Relaxed point defects in Cd4Te3Se (Pmm2)

Each is one defect in a periodic cell, named by the atoms that it adds and removes. Nearby atoms may have rearranged, and its site needn't be the most stable one. Unless it was free, the lattice is the bulk crystal's, which may come from another functional.

As in place of one Te atom (AsCd24Se6Te17, charge +1), relaxed in r2SCAN+rVV10:
48
Lattice="0 9.0836 -6.3939 0 9.0836 6.3939 13.615 0 0" pbc="T T T"
Te 11.416 8.951 -4.823
Te 6.826 9.079 -4.758
Te 2.266 9.18 -4.692
Cd 11.021 11.336 -3.515
Cd 6.999 11.474 -3.287
Cd 11.338 6.586 -3.236
Cd 6.744 6.731 -3.176
Cd 2.317 6.872 -3.119
Cd 2.258 11.401 -2.951
Te 4.752 11.624 -1.658
Te 4.514 2.389 -1.592
Te 13.593 6.599 -1.577
Te 9.071 6.771 -1.6
Te 9.01 15.778 -1.582
Te 4.551 15.949 -1.551
Te 9.09 2.299 -1.538
Te 9.18 11.379 -1.478
Te 13.538 15.674 -1.483
Te 4.541 6.818 -1.437
As 0.608 11.147 -0.891
Cd 12.962 8.954 -0.318
Cd 4.522 9.302 -0.143
Cd 4.514 0.119 0.036
Cd 8.932 9.019 0.05
Cd 9.077 18.102 -0.038
Cd 9.079 4.566 0.114
Cd 0.016 4.396 0.184
Cd 4.536 4.537 0.228
Cd 9.077 13.644 0.228
Cd 4.617 13.717 0.226
Cd 0.091 13.429 0.298
Te 1.959 9.76 0.993
Se 11.357 4.487 1.594
Se 6.848 4.554 1.577
Se 11.358 13.546 1.601
Se 2.245 4.385 1.666
Te 6.656 9.122 1.664
Se 6.844 13.651 1.678
Se 2.37 13.887 1.651
Te 11.166 8.994 1.754
Cd 6.766 6.703 3.111
Cd 2.315 11.675 3.077
Cd 11.299 6.59 3.216
Cd 11.345 11.432 3.191
Cd 6.824 11.481 3.21
Cd 2.25 6.173 3.524
Te 0.059 11.341 4.754
Cd 0.111 9.031 6.324

As in place of one Te atom (AsCd24Se6Te17, charge +3), relaxed in r2SCAN+rVV10:
48
Lattice="0 9.0836 -6.3939 0 9.0836 6.3939 13.615 0 0" pbc="T T T"
As 2.031 9.964 -5.54
Te 6.626 9.098 -4.779
Te 11.199 9.021 -4.585
Cd 2.17 11.567 -3.434
Cd 6.788 6.681 -3.329
Cd 11.231 6.574 -3.169
Cd 6.743 11.431 -3.203
Cd 11.275 11.478 -3.174
Cd 2.258 6.186 -2.871
Te 0.005 11.358 -1.651
Te 4.39 11.439 -1.67
Te 4.702 2.49 -1.555
Te 8.969 6.7 -1.566
Te 13.529 6.683 -1.551
Te 4.575 6.849 -1.584
Te 0.021 15.698 -1.588
Te 9.183 2.298 -1.451
Te 9.008 11.377 -1.546
Te 9.071 15.827 -1.549
Te 4.615 15.854 -1.49
Te 0.623 2.171 -0.949
Cd 0.086 9.073 -0.066
Cd 9.089 9.026 -0.038
Cd 4.551 9.191 -0.017
Cd 8.974 18.093 0.037
Cd 13.3 17.773 0.113
Cd 9.059 4.564 0.234
Cd 4.618 4.675 0.247
Cd 13.592 13.486 0.167
Cd 4.563 13.563 0.174
Cd 9.039 13.6 0.153
Cd 0.039 4.657 0.401
Se 11.325 4.512 1.645
Te 11.407 8.973 1.584
Te 2.287 9.135 1.646
Te 6.818 9.102 1.629
Se 2.255 13.575 1.581
Se 6.805 13.563 1.618
Se 11.336 13.58 1.588
Se 6.832 4.541 1.685
Se 2.365 4.798 1.664
Cd 10.985 11.356 2.878
Cd 11.319 6.643 3.2
Cd 6.83 6.734 3.157
Cd 2.445 11.447 3.166
Cd 6.972 11.428 3.198
Cd 2.374 6.864 3.278
Cd 4.388 9.155 6.272

As in place of one Te atom (AsCd24Se6Te17, charge +2, atomic moments summing to 0.6 μB), relaxed in r2SCAN+rVV10:
48
Lattice="0 9.0836 -6.3939 0 9.0836 6.3939 13.615 0 0" pbc="T T T"
As 2.029 9.939 -5.513
Te 6.622 9.104 -4.782
Te 11.176 9.023 -4.598
Cd 2.185 11.569 -3.422
Cd 6.774 6.691 -3.333
Cd 11.223 6.581 -3.173
Cd 6.751 11.438 -3.205
Cd 11.291 11.478 -3.168
Cd 2.266 6.177 -2.861
Te 4.407 11.434 -1.671
Te 4.725 2.495 -1.577
Te 8.965 6.7 -1.569
Te 13.527 6.674 -1.556
Te 4.575 6.85 -1.576
Te 0.018 11.352 -1.648
Te 9.02 11.38 -1.556
Te 0.015 15.7 -1.581
Te 9.06 15.831 -1.56
Te 9.192 2.303 -1.457
Te 4.6 15.859 -1.473
Te 0.623 2.15 -0.939
Cd 0.079 9.069 -0.065
Cd 9.073 9.032 -0.041
Cd 4.537 9.196 -0.011
Cd 8.953 18.099 0.034
Cd 9.038 13.607 0.139
Cd 13.311 17.767 0.149
Cd 9.062 4.569 0.235
Cd 4.615 4.667 0.236
Cd 13.596 13.484 0.161
Cd 4.561 13.562 0.162
Cd 0.049 4.637 0.393
Se 11.335 4.518 1.645
Te 11.401 8.968 1.576
Te 6.814 9.095 1.627
Se 2.253 13.565 1.588
Se 6.811 13.575 1.603
Se 11.338 13.582 1.584
Se 6.833 4.545 1.681
Se 2.369 4.792 1.67
Te 2.279 9.13 1.654
Cd 10.991 11.354 2.87
Cd 6.804 6.737 3.166
Cd 11.315 6.653 3.208
Cd 2.455 11.441 3.181
Cd 6.985 11.436 3.174
Cd 2.369 6.859 3.289
Cd 4.391 9.186 6.264

As in place of one Te atom (AsCd48Se12Te35, charge -1), relaxed in r2SCAN+rVV10:
96
Lattice="0 9.0836 -12.7877 0 -9.0836 -12.7877 -13.615 9.0836 0" pbc="T T T"
Se -6.803 4.548 -23.947
Cd -6.779 2.382 -22.39
Cd -11.363 6.737 -22.409
Cd -6.805 6.714 -22.395
Cd -2.065 2.413 -22.247
Te -4.505 2.354 -20.758
Te 0.001 -2.302 -20.727
Te -9.082 6.755 -20.742
As -13.611 11.441 -20.74
Cd 0 0.195 -19.374
Cd -4.515 0.028 -19.201
Cd -9.097 9.109 -19.197
Cd 0.001 4.34 -19.113
Cd 0.001 -4.507 -18.993
Cd -4.526 4.527 -18.976
Cd -9.073 4.556 -18.984
Te -2.224 0.005 -17.574
Se -2.249 4.542 -17.574
Se -11.344 4.551 -17.553
Te -11.39 9.087 -17.574
Te -6.798 0.006 -17.54
Se -6.806 4.55 -17.549
Te -6.813 9.088 -17.538
Cd -2.262 -2.345 -16.021
Cd -11.35 2.386 -16.003
Cd -6.804 2.382 -16.001
Cd -2.265 2.373 -16.04
Cd -11.351 6.738 -16.022
Cd -6.806 6.714 -15.995
Cd -2.258 6.689 -16.026
Cd -11.348 11.456 -16.04
Te 0.001 2.35 -14.355
Te 0.001 -6.729 -14.335
Te -4.53 -2.345 -14.344
Te -4.526 2.349 -14.35
Te -9.076 2.354 -14.343
Te -13.614 6.738 -14.342
Te -9.084 6.739 -14.343
Te -4.527 6.751 -14.347
Te -9.087 11.434 -14.35
Te -13.613 15.839 -14.346
Cd 0 -9.078 -12.779
Cd -9.109 0.009 -12.793
Cd -4.537 0.004 -12.808
Cd 0.001 0.007 -12.811
Cd -9.076 9.09 -12.809
Cd -4.504 9.094 -12.793
Cd -4.509 -4.537 -12.564
Cd -9.103 4.546 -12.565
Cd -4.539 4.549 -12.589
Cd 0.001 4.549 -12.593
Cd -13.612 4.553 -12.554
Cd -9.073 13.633 -12.588
Se -6.81 4.549 -11.16
Se -2.269 4.555 -11.156
Se -11.344 13.636 -11.156
Se -2.263 -4.553 -11.13
Te -11.351 0.048 -11.111
Te -6.812 0.005 -11.149
Te -2.266 0.004 -11.136
Se -11.347 4.527 -11.129
Te -11.346 9.087 -11.137
Te -6.802 9.09 -11.149
Te -2.262 9.137 -11.111
Cd -2.24 -2.379 -9.6
Cd -6.831 2.383 -9.604
Cd -2.268 2.388 -9.61
Cd -11.371 6.702 -9.602
Cd -6.809 6.715 -9.607
Cd -2.249 6.741 -9.623
Cd -11.345 11.469 -9.61
Cd -11.541 2.407 -9.459
Te -4.533 -2.344 -7.95
Te -9.104 2.351 -7.968
Te -4.543 2.354 -7.953
Te -4.531 6.756 -7.956
Te -9.069 11.435 -7.955
Te 0.001 2.356 -7.946
Te -13.612 6.716 -7.917
Te -9.082 6.738 -7.949
Cd -4.541 0.003 -6.417
Cd -13.613 9.078 -6.425
Cd -9.071 9.086 -6.416
Cd -9.088 4.525 -6.188
Cd -4.54 4.559 -6.194
Se -11.364 4.542 -4.785
Se -6.808 4.551 -4.761
Se -2.268 4.552 -4.764
Te -2.268 0.006 -4.749
Te -11.343 9.092 -4.749
Cd -6.809 2.382 -3.214
Cd -2.263 2.386 -3.216
Cd -11.354 6.69 -3.238
Cd -6.808 6.716 -3.209
Te -4.538 2.356 -1.555
Te -9.086 6.75 -1.56

As in place of one Te atom (AsCd48Se12Te35, atomic moments summing to 0.7 μB), relaxed in r2SCAN+rVV10:
96
Lattice="0 9.0836 -12.7877 0 -9.0836 -12.7877 -13.615 9.0836 0" pbc="T T T"
Se -6.796 4.547 -23.945
Cd -6.766 2.384 -22.39
Cd -11.368 6.716 -22.395
Cd -6.802 6.709 -22.39
Cd -2.051 2.431 -22.288
Te -4.471 2.359 -20.756
As 0.001 2.354 -20.71
Te -9.08 6.749 -20.736
Te -13.61 6.794 -20.705
Cd -13.586 9.284 -19.34
Cd -4.501 0.03 -19.204
Cd -9.088 9.103 -19.201
Cd -0.018 4.35 -19.087
Cd -9.074 4.549 -18.976
Cd -4.528 4.534 -18.968
Cd -13.613 4.574 -18.987
Te -2.217 0.013 -17.56
Se -2.255 4.544 -17.558
Te -6.791 0.006 -17.543
Se -11.344 4.546 -17.548
Se -6.805 4.549 -17.542
Te -11.37 9.089 -17.546
Te -6.809 9.087 -17.532
Cd -2.255 -2.348 -16.021
Cd -11.352 2.377 -16.01
Cd -6.803 2.379 -16
Cd -2.268 2.377 -16.019
Cd -11.345 6.722 -16.011
Cd -6.804 6.712 -15.989
Cd -2.262 6.698 -16.018
Cd -11.344 11.469 -16.019
Te 0.001 -6.735 -14.338
Te -4.529 -2.336 -14.348
Te -9.081 2.348 -14.344
Te -4.532 2.355 -14.335
Te -13.611 6.74 -14.339
Te -9.079 6.732 -14.33
Te 0.001 6.75 -14.345
Te -4.524 6.757 -14.334
Te -13.613 11.436 -14.341
Te -9.078 11.43 -14.337
Cd -9.102 0.003 -12.806
Cd -4.536 0.005 -12.804
Cd -13.609 9.09 -12.808
Cd -9.076 9.084 -12.802
Cd -4.505 9.104 -12.794
Cd -4.512 -4.531 -12.573
Cd -13.605 4.549 -12.567
Cd -9.102 4.532 -12.56
Cd -4.534 4.555 -12.572
Cd 0.001 4.552 -12.582
Cd -9.074 13.633 -12.578
Se -6.813 4.544 -11.153
Se -2.256 -4.541 -11.141
Te -11.358 0.023 -11.115
Te -6.819 0.003 -11.142
Te -2.265 0.012 -11.13
Se -11.354 4.506 -11.129
Se -2.264 4.567 -11.143
Te -11.344 9.072 -11.124
Te -6.794 9.089 -11.138
Te -2.253 9.142 -11.102
Se -11.344 13.627 -11.148
Cd -2.234 -2.372 -9.6
Cd -6.849 2.381 -9.603
Cd -2.271 2.397 -9.605
Cd -11.37 6.677 -9.605
Cd -6.806 6.709 -9.6
Cd -2.237 6.748 -9.607
Cd -11.344 11.457 -9.606
Cd -11.562 2.369 -9.5
Te -9.143 2.345 -7.967
Te -4.56 2.355 -7.951
Te -4.527 6.759 -7.951
Te -9.056 11.429 -7.952
Te -4.527 -2.344 -7.949
Te 0 2.351 -7.939
Te -13.609 6.701 -7.918
Te -9.082 6.727 -7.949
Cd -4.535 0.003 -6.42
Cd -13.61 9.064 -6.438
Cd -9.068 9.075 -6.423
Cd -9.101 4.523 -6.181
Cd -4.541 4.56 -6.19
Te -2.262 0.005 -4.75
Se -11.374 4.539 -4.779
Se -6.816 4.546 -4.764
Se -2.27 4.552 -4.764
Te -11.341 9.085 -4.753
Cd -6.808 2.385 -3.213
Cd -2.26 2.385 -3.224
Cd -11.357 6.691 -3.239
Cd -6.808 6.712 -3.216
Te -4.53 2.358 -1.557
Te -9.087 6.744 -1.562
Cd -0.007 0 -0.008

Ag in place of one Cd atom (AgCd23Se6Te18, charge +3), relaxed in r2SCAN+rVV10:
48
Lattice="0 9.0836 -6.3939 0 9.0836 6.3939 13.615 0 0" pbc="T T T"
Te 6.799 9.103 -4.699
Te 1.464 9.052 -4.466
Te 12.208 9.155 -4.449
Cd 6.831 6.628 -3.262
Cd 6.785 11.569 -3.258
Cd 2.197 6.591 -3.088
Cd 11.47 6.683 -3.072
Cd 2.16 11.508 -3.059
Cd 11.413 11.625 -3.089
Te 13.58 2.303 -1.608
Te 4.504 2.399 -1.617
Te 9.099 2.418 -1.593
Te 4.552 6.765 -1.622
Te 9.098 6.805 -1.619
Te 4.523 11.396 -1.593
Te 9.057 11.426 -1.619
Te 4.512 15.76 -1.563
Te 9.124 15.793 -1.588
Te 0.041 6.639 -1.322
Te 13.569 11.535 -1.323
Cd 4.582 9.07 -0.061
Cd 9.031 9.113 -0.059
Cd 0.009 9.084 0.071
Cd 4.556 4.575 0.166
Cd 9.06 4.616 0.164
Cd 4.536 13.561 0.211
Cd 9.091 13.595 0.188
Cd 0.007 4.349 0.32
Cd 0.002 13.794 0.333
Se 2.319 4.415 1.61
Se 11.312 4.538 1.606
Se 6.806 4.597 1.575
Te 2.323 9.04 1.638
Te 11.294 9.14 1.623
Se 6.819 13.602 1.569
Se 11.324 13.738 1.644
Te 6.803 9.082 1.653
Se 2.279 13.628 1.654
Cd 2.338 6.617 3.055
Cd 11.344 6.743 3.075
Cd 2.219 11.409 3.134
Cd 6.81 11.474 3.141
Cd 11.351 11.525 3.112
Cd 6.81 6.703 3.172
Te 0.034 6.648 4.642
Ag 13.584 8.948 5.935
Cd 4.889 9.096 6.053
Cd 8.714 9.102 6.06

Ag in place of one Cd atom (AgCd23Se6Te18, charge +1), relaxed in r2SCAN+rVV10:
48
Lattice="0 9.0836 -6.3939 0 9.0836 6.3939 13.615 0 0" pbc="T T T"
Cd 0 8.747 -6.073
Te 6.81 9.08 -4.769
Te 2.323 9.077 -4.67
Te 11.293 9.083 -4.672
Cd 2.314 6.573 -3.304
Cd 11.301 6.576 -3.309
Cd 6.807 11.45 -3.271
Cd 6.807 6.744 -3.184
Cd 2.35 11.502 -3.173
Cd 11.263 11.509 -3.172
Te 13.613 3.102 -1.698
Te 13.613 5.977 -1.709
Te 4.506 2.339 -1.563
Te 9.106 2.34 -1.569
Te 4.507 6.74 -1.565
Te 9.108 6.74 -1.569
Te 4.598 11.401 -1.552
Te 9.015 11.404 -1.552
Te 13.613 11.356 -1.629
Te 4.602 15.844 -1.546
Te 9.01 15.843 -1.544
Cd 4.549 9.074 -0.034
Cd 9.067 9.075 -0.038
Cd 0.001 13.621 0.074
Cd 4.675 13.62 0.145
Cd 8.933 13.62 0.15
Cd 4.575 4.54 0.186
Cd 9.044 4.54 0.184
Cd 13.613 9.422 0.337
Ag 0.004 4.566 0.817
Se 2.325 13.622 1.411
Se 11.288 13.624 1.408
Se 6.81 4.542 1.618
Te 6.809 9.085 1.621
Se 2.39 4.541 1.69
Se 11.232 4.543 1.685
Te 2.329 9.087 1.73
Te 11.283 9.086 1.73
Se 6.803 13.622 1.715
Cd 6.807 6.717 3.123
Cd 2.309 11.59 3.095
Cd 11.304 11.593 3.091
Cd 2.354 6.66 3.225
Cd 11.257 6.657 3.227
Cd 6.804 11.416 3.211
Te -0.001 6.802 4.765
Cd 4.551 9.088 6.363
Cd 9.067 9.091 6.359

Ag in place of one Cd atom (AgCd23Se6Te18, charge +2, atomic moments summing to 0.7 μB), loosely relaxed in r2SCAN+rVV10:
48
Lattice="0 9.0836 -6.3939 0 9.0836 6.3939 13.615 0 0" pbc="T T T"
Te 2.257 8.974 -4.85
Te 11.361 9.039 -4.768
Te 6.756 9.032 -4.74
Ag 2.218 11.462 -3.948
Cd 7.086 11.47 -3.503
Cd 10.999 11.473 -3.531
Cd 6.793 6.627 -3.216
Cd 11.385 6.639 -3.236
Cd 2.298 6.79 -3.09
Te 9.056 2.328 -1.554
Te 9.092 6.733 -1.635
Te 9.074 15.864 -1.595
Te 4.569 2.324 -1.54
Te 13.543 2.344 -1.52
Te 4.581 6.803 -1.509
Te 13.597 6.834 -1.542
Te 9.057 11.438 -1.518
Te 4.606 15.715 -1.501
Te 13.539 15.732 -1.538
Te 0.886 11.399 -1.417
Te 3.752 11.376 -1.431
Cd 9.08 9.017 -0.052
Cd 9.076 4.573 0.136
Cd 0.158 9.079 0.117
Cd 4.403 9.062 0.134
Cd 4.516 4.537 0.169
Cd 0.018 4.588 0.154
Cd 9.083 13.714 0.199
Cd 0.121 13.619 0.306
Cd 4.436 13.573 0.316
Se 2.264 4.722 1.541
Se 6.801 4.603 1.586
Se 11.347 4.614 1.584
Te 6.804 9.117 1.59
Te 11.372 9.143 1.571
Se 6.793 13.588 1.585
Se 11.377 13.587 1.576
Se 2.274 13.687 1.835
Te 2.28 9.032 1.932
Cd 11.333 6.784 3.134
Cd 6.803 6.761 3.153
Cd 6.806 11.455 3.163
Cd 11.313 11.464 3.172
Cd 2.233 11.494 3.305
Cd 2.279 6.615 3.361
Cd 4.54 9.033 6.311
Cd 13.609 9.036 6.308
Cd 9.048 9.08 6.381

Ag in place of one Cd atom (AgCd47Se12Te36, charge -1), relaxed in r2SCAN+rVV10:
96
Lattice="0 9.0836 -12.7877 0 -9.0836 -12.7877 -13.615 9.0836 0" pbc="T T T"
Se -6.826 4.54 -23.951
Cd -6.803 2.378 -22.399
Cd -2.276 2.429 -22.438
Cd -11.35 6.715 -22.411
Cd -6.805 6.703 -22.4
Te -0.002 2.342 -20.759
Te -0.001 -2.348 -20.739
Te -4.537 2.341 -20.738
Te -9.08 6.736 -20.745
Cd -4.534 0.003 -19.207
Cd -0.002 0.012 -19.21
Cd -9.083 9.084 -19.204
Cd -0.001 -4.543 -18.969
Cd -9.086 4.541 -18.977
Cd -4.536 4.542 -18.984
Cd -0.001 4.541 -18.999
Se -6.808 4.541 -17.555
Se -2.266 4.54 -17.552
Te -6.808 0 -17.544
Te -2.273 -0.005 -17.544
Se -11.344 4.54 -17.544
Te -11.346 9.08 -17.543
Te -6.808 9.083 -17.543
Cd -2.21 -2.376 -15.978
Cd -11.405 2.374 -15.979
Cd -6.814 2.375 -16.005
Cd -2.259 2.369 -16.01
Cd -11.405 6.706 -15.979
Cd -6.813 6.707 -16.005
Cd -2.26 6.713 -16.01
Cd -11.358 11.452 -16.009
Te -4.532 -2.353 -14.361
Te -4.535 2.342 -14.352
Te -9.085 2.352 -14.36
Te -9.085 6.729 -14.36
Te -4.534 6.74 -14.351
Te -0.001 -6.678 -14.319
Te 0.001 -2.409 -14.317
Te -0.001 2.334 -14.338
Te -0.001 6.746 -14.34
Te -9.083 11.423 -14.35
Cd 0 -9.023 -12.861
Cd -13.614 9.02 -12.857
Cd -9.09 0.01 -12.815
Cd -4.528 -0.011 -12.814
Cd -9.092 9.07 -12.811
Cd -4.527 9.094 -12.813
Cd -4.534 -4.542 -12.573
Ag -0.001 -4.546 -12.554
Cd -9.086 4.541 -12.571
Cd -4.531 4.541 -12.59
Cd -0.001 4.541 -12.601
Cd -9.087 13.624 -12.591
Se -2.28 -4.54 -11.198
Te -11.359 0.004 -11.15
Te -6.81 -0.001 -11.152
Se -11.338 4.537 -11.194
Se -6.793 4.54 -11.163
Se -2.264 4.542 -11.158
Te -6.809 9.083 -11.151
Te -2.255 9.093 -11.15
Se -11.353 13.621 -11.158
Te -2.257 -0.007 -11.149
Te -11.36 9.068 -11.144
Cd -2.278 -2.425 -9.649
Cd -11.34 2.421 -9.647
Cd -6.813 2.378 -9.611
Cd -2.268 2.365 -9.622
Cd -11.34 6.649 -9.644
Cd -6.813 6.703 -9.612
Cd -2.268 6.72 -9.623
Cd -11.349 11.444 -9.622
Te -4.54 -2.341 -7.951
Te -0.002 -2.344 -7.971
Te -4.538 2.345 -7.956
Te -0.001 2.344 -7.951
Te -4.539 6.737 -7.956
Te -9.077 11.428 -7.955
Te -9.078 2.336 -7.949
Te -9.078 6.74 -7.948
Cd -4.535 -0.004 -6.418
Cd -0.001 -0.015 -6.422
Cd -9.082 9.079 -6.418
Cd -9.08 4.538 -6.195
Cd -4.53 4.542 -6.189
Te -2.273 0.001 -4.756
Se -11.352 4.539 -4.765
Se -6.808 4.54 -4.767
Se -2.272 4.542 -4.756
Te -11.345 9.085 -4.756
Cd -6.804 2.374 -3.216
Cd -2.212 2.375 -3.192
Cd -11.358 6.712 -3.223
Cd -6.803 6.708 -3.219
Te -4.531 2.352 -1.572
Te -9.082 6.74 -1.565

Ag in place of one Cd atom (AgCd47Se12Te36, atomic moments summing to 0.7 μB), relaxed in r2SCAN+rVV10:
96
Lattice="0 9.0836 -12.7877 0 -9.0836 -12.7877 -13.615 9.0836 0" pbc="T T T"
Se -6.815 4.543 -23.954
Cd -6.803 2.381 -22.405
Cd -2.269 2.44 -22.427
Cd -11.353 6.714 -22.421
Cd -6.805 6.704 -22.405
Te -9.082 6.739 -20.751
Te -0.002 -2.342 -20.746
Te -4.536 2.35 -20.742
Te 0.001 2.346 -20.749
Cd -4.535 0.006 -19.216
Cd 0 0.01 -19.214
Cd -9.078 9.083 -19.211
Cd 0 -4.542 -18.982
Cd -9.078 4.539 -18.989
Cd -4.534 4.543 -18.975
Cd -0.001 4.543 -18.985
Se -11.34 4.537 -17.562
Se -6.81 4.541 -17.555
Te -6.808 0 -17.544
Te -2.274 0.002 -17.546
Se -2.266 4.542 -17.545
Te -11.343 9.082 -17.541
Te -6.808 9.084 -17.535
Cd -2.22 -2.375 -16
Cd -11.397 2.376 -15.996
Cd -6.814 2.377 -16.005
Cd -2.257 2.372 -16.005
Cd -11.389 6.699 -16.001
Cd -6.811 6.705 -16.003
Cd -2.259 6.713 -16.005
Cd -11.357 11.454 -16.004
Te -4.523 -2.349 -14.36
Te -9.092 2.35 -14.358
Te -9.09 6.73 -14.357
Te -0.001 -6.671 -14.321
Te 0.001 -2.412 -14.328
Te -4.537 2.342 -14.348
Te 0.001 2.327 -14.332
Te -4.535 6.746 -14.345
Te -0.001 6.754 -14.333
Te -9.081 11.42 -14.344
Cd 0 -9.011 -12.864
Cd 0.001 -0.076 -12.863
Cd -9.091 0.009 -12.816
Cd -4.525 -0.009 -12.815
Cd -9.093 9.069 -12.81
Cd -4.525 9.097 -12.811
Cd -4.523 -4.537 -12.57
Ag -0.017 -4.54 -12.559
Cd -9.099 4.539 -12.569
Cd -4.535 4.543 -12.587
Cd -0.001 4.541 -12.601
Cd -9.083 13.624 -12.588
Se -2.268 -4.524 -11.186
Te -6.808 0 -11.151
Te -2.253 -0.01 -11.15
Se -11.361 4.528 -11.195
Se -6.804 4.541 -11.167
Se -2.266 4.547 -11.163
Se -11.351 13.618 -11.163
Te -11.362 0.009 -11.149
Te -11.363 9.053 -11.146
Te -6.809 9.083 -11.149
Te -2.253 9.112 -11.148
Cd -2.278 -2.411 -9.631
Cd -11.339 2.417 -9.638
Cd -6.811 2.38 -9.618
Cd -2.263 2.369 -9.633
Cd -11.343 6.638 -9.638
Cd -6.812 6.702 -9.618
Cd -2.264 6.727 -9.636
Cd -11.351 11.437 -9.635
Te 0 -2.345 -7.96
Te -4.534 2.343 -7.963
Te 0.001 2.341 -7.958
Te -9.078 6.735 -7.951
Te -4.536 6.744 -7.965
Te -9.079 11.423 -7.965
Te -4.542 -2.339 -7.945
Te -9.075 2.34 -7.949
Cd -4.537 0.003 -6.42
Cd 0 -0.01 -6.424
Cd -9.082 9.08 -6.426
Cd -9.081 4.539 -6.186
Cd -4.538 4.544 -6.201
Te -2.272 0.002 -4.751
Se -11.35 4.54 -4.757
Se -6.805 4.54 -4.766
Se -2.276 4.544 -4.774
Te -11.342 9.082 -4.755
Cd -6.804 2.378 -3.213
Cd -2.224 2.384 -3.208
Cd -11.358 6.711 -3.219
Cd -6.803 6.707 -3.219
Te -4.524 2.354 -1.567
Te -9.079 6.741 -1.561

Cu in place of one Cd atom (Cd23CuSe6Te18, charge +1), relaxed in r2SCAN+rVV10:
48
Lattice="0 9.0836 -6.3939 0 9.0836 6.3939 13.615 0 0" pbc="T T T"
Cd 9.044 9.014 -6.332
Te 1.934 9.622 -5.351
Te 11.365 9.001 -4.786
Te 6.7 9.12 -4.767
Cd 6.782 6.706 -3.307
Cd 11.256 6.67 -3.259
Cd 11.325 11.346 -3.25
Cd 2.235 11.642 -3.313
Cd 6.805 11.479 -3.211
Cd 2.229 6.207 -2.905
Te 4.712 2.525 -1.634
Te 9.014 6.714 -1.593
Te 4.545 6.871 -1.591
Te 0.009 11.376 -1.622
Te 9.077 11.385 -1.571
Te 4.48 11.457 -1.63
Te 9.051 15.838 -1.581
Te 9.164 2.304 -1.471
Te 13.508 6.636 -1.531
Te 4.532 15.876 -1.477
Te 13.571 15.898 -1.448
Te 0.415 1.999 -0.98
Cd 0.072 9.061 -0.06
Cd 9.065 9.041 -0.044
Cd 4.511 9.198 0.018
Cu 13.319 17.904 0.042
Cd 9.103 13.623 0.127
Cd 13.584 13.589 0.113
Cd 9.103 4.579 0.221
Cd 4.597 4.666 0.213
Cd 4.547 13.61 0.2
Cd 0.042 4.518 0.357
Se 6.837 4.57 1.648
Te 11.391 8.947 1.584
Te 6.81 9.09 1.633
Se 2.228 13.521 1.607
Se 6.844 13.623 1.571
Se 11.362 13.562 1.62
Se 11.346 4.489 1.669
Se 2.346 4.774 1.66
Te 2.26 9.113 1.686
Cd 11.051 11.327 2.925
Cd 6.979 11.477 3.126
Cd 6.759 6.727 3.197
Cd 11.37 6.621 3.25
Cd 2.224 6.822 3.336
Cd 2.352 11.417 3.268
Cd 4.533 9.254 6.238

Cu in place of one Cd atom (Cd23CuSe6Te18, charge +2, atomic moments summing to 0.7 μB), relaxed in r2SCAN+rVV10:
48
Lattice="0 9.0836 -6.3939 0 9.0836 6.3939 13.615 0 0" pbc="T T T"
Cd 9.057 9.037 -6.355
Te 1.879 9.605 -5.349
Te 11.378 9.04 -4.762
Te 6.72 9.116 -4.763
Cd 6.788 6.697 -3.306
Cd 2.219 11.629 -3.306
Cd 11.293 6.671 -3.25
Cd 11.315 11.407 -3.222
Cd 6.796 11.481 -3.214
Cd 2.252 6.18 -2.894
Te 4.672 2.501 -1.595
Te 9.028 6.733 -1.611
Te 4.557 6.866 -1.586
Te -0.001 11.367 -1.61
Te 4.467 11.441 -1.637
Te 9.059 11.393 -1.563
Te 9.059 15.846 -1.569
Te 9.14 2.324 -1.48
Te 13.53 6.628 -1.53
Te 13.574 15.849 -1.468
Te 4.529 15.868 -1.469
Te 0.377 1.97 -0.973
Cd 0.072 9.046 -0.061
Cd 9.068 9.043 -0.047
Cd 4.514 9.19 0.017
Cu 13.275 17.823 0.005
Cd 9.075 13.629 0.14
Cd 13.598 13.556 0.145
Cd 9.095 4.596 0.214
Cd 4.612 4.67 0.222
Cd 4.541 13.588 0.197
Cd 0.034 4.509 0.35
Se 2.34 4.745 1.646
Te 11.387 8.967 1.585
Te 6.807 9.095 1.632
Se 2.233 13.497 1.62
Se 6.822 13.607 1.587
Se 11.352 13.589 1.604
Se 11.338 4.51 1.661
Se 6.843 4.581 1.658
Te 2.251 9.097 1.688
Cd 11.01 11.354 2.895
Cd 6.938 11.463 3.144
Cd 11.358 6.645 3.225
Cd 6.767 6.741 3.197
Cd 2.261 6.798 3.3
Cd 2.335 11.394 3.276
Cd 4.524 9.225 6.268

Cu in place of one Cd atom (Cd23CuSe6Te18, charge +3, atomic moments summing to 1.4 μB), relaxed in r2SCAN+rVV10:
48
Lattice="0 9.0836 -6.3939 0 9.0836 6.3939 13.615 0 0" pbc="T T T"
Te 6.809 9.078 -4.862
Te 2.289 9.125 -4.716
Te 11.329 9.124 -4.714
Cd 2.242 6.669 -3.304
Cd 11.362 6.664 -3.31
Cd 6.814 6.757 -3.292
Cd 6.794 11.366 -3.264
Cd 2.096 11.364 -3.056
Cd 11.503 11.362 -3.053
Te 9.083 11.472 -1.651
Te 9.097 15.796 -1.652
Te 13.601 2.523 -1.613
Te 13.601 6.546 -1.613
Te 4.507 6.833 -1.643
Te 9.107 6.833 -1.628
Te 4.5 11.471 -1.642
Te 4.526 15.777 -1.631
Te 13.607 11.228 -1.253
Te 0.017 15.996 -1.257
Cd 5.009 4.544 -0.213
Cd 8.591 4.552 -0.194
Cu 13.559 4.531 -0.113
Cd 4.51 9.156 -0.064
Cd 9.105 9.166 -0.064
Cd 0.005 0.287 0.1
Cd 0.002 8.766 0.112
Cd 9.001 13.632 0.142
Cd 4.594 13.616 0.171
Cd 13.611 13.612 0.257
Te 6.8 9.111 1.534
Se 11.282 13.628 1.541
Se 2.307 13.617 1.564
Se 6.806 13.632 1.637
Se 6.791 4.551 1.686
Te 2.288 9.026 1.68
Te 11.317 9.05 1.677
Se 1.22 4.535 1.97
Se 12.39 4.545 1.983
Cd 6.81 6.82 3.129
Cd 6.816 11.426 3.112
Cd 2.243 11.479 3.092
Cd 11.365 11.506 3.084
Cd 2.131 6.778 3.334
Cd 11.521 6.822 3.349
Te 4.507 11.338 4.757
Te 9.109 11.352 4.771
Cd 4.514 9.011 6.333
Cd 9.113 9.014 6.331
